Relaxed surfaces of Cu2MgGeSe4 (I-4)

Miller indices refer to the conventional cell with roughly a = 5.7 Å, c = 11.2 Å. A slab's termination, or an adsorbate's site, needn't be the most stable one. Unless it was free, the lattice is the bulk crystal's, which may come from another functional.

A (001) slab with Cu3GeSe4 beyond the crystal's formula (Cu5Ge2MgSe8, net moment 0.3 μB), relaxed in r2SCAN:
16
Lattice="5.6471 0 0 0 5.6471 0 0 0 25.6771" pbc="T T F"
Cu 0 2.824 8.496
Se 1.52 1.204 8.582
Se 4.127 4.443 8.582
Cu 2.824 2.824 9.882
Ge 0 0 9.978
Se 4.171 1.359 11.375
Se 1.476 4.288 11.375
Cu 2.824 0 12.839
Mg 0 2.824 12.839
Se 1.465 1.348 14.302
Se 4.182 4.299 14.302
Ge 2.824 2.824 15.699
Cu 0 0 15.796
Se 4.028 1.304 17.095
Se 1.619 4.344 17.095
Cu 0 2.824 17.181

A (001) slab with Cu3Ge3Se6 beyond the crystal's formula (Cu5Ge4MgSe10), relaxed in r2SCAN:
20
Lattice="5.6471 0 0 0 5.6471 0 0 0 31.3557" pbc="T T F"
Se 3.805 1.514 8.556
Ge 5.446 0.095 9.1
Cu 3.384 0.285 10.526
Se 1.489 1.352 11.487
Se 4.381 4.064 11.481
Ge 2.823 2.823 12.819
Cu 0.016 5.616 12.81
Se 4.323 1.481 14.203
Se 1.379 4.151 14.243
Mg 2.866 0.003 15.685
Cu 0.038 2.786 15.684
Se 4.346 4.153 17.131
Se 1.369 1.451 17.161
Cu 2.883 2.783 18.56
Ge 0.028 5.597 18.55
Se 4.441 1.511 19.89
Se 1.507 4.267 19.879
Cu 2.568 0.517 20.839
Ge 2.748 2.586 22.259
Se 1.338 0.939 22.809
